Relaxed crystal structures

Pt2Ge (P-62m), no spin, relaxed in r2SCAN:
{"group": "P-62m", "cell": {"a": 6.717, "c": 3.565}, "sites": [["Ge", "2c", "1/3", "2/3", 0], ["Ge", "1b", 0, 0, 0.5], ["Pt", "3f", 0.2811, 0, 0], ["Pt", "3g", 0.6203, 0, 0.5]]}

Pt2As (I4/mmm), relaxed in r2SCAN:
{"group": "I4/mmm", "cell": {"a": 3.885, "c": 6.864}, "sites": [["As", "2a", 0, 0, 0], ["Pt", "4d", 0, 0.5, 0.25]]}

Pt2As (P63/mmc), relaxed in r2SCAN:
{"group": "P6_3/mmc", "cell": {"a": 3.608, "c": 9.074}, "sites": [["Pt", "4f", "1/3", "2/3", 0.0977], ["As", "2b", 0, 0, 0.25]]}

Pt2Ge (P63/mmc), relaxed in r2SCAN:
{"group": "P6_3/mmc", "cell": {"a": 3.476, "c": 9.682}, "sites": [["Pt", "4f", "1/3", "2/3", 0.1022], ["Ge", "2b", 0, 0, 0.25]]}

Pt2Ge (I4/mmm), relaxed in r2SCAN:
{"group": "I4/mmm", "cell": {"a": 3.926, "c": 13.09}, "sites": [["Pt", "4c", 0, 0.5, 0], ["Pt", "4d", 0, 0.5, 0.25], ["Ge", "4e", 0, 0, 0.1278]]}
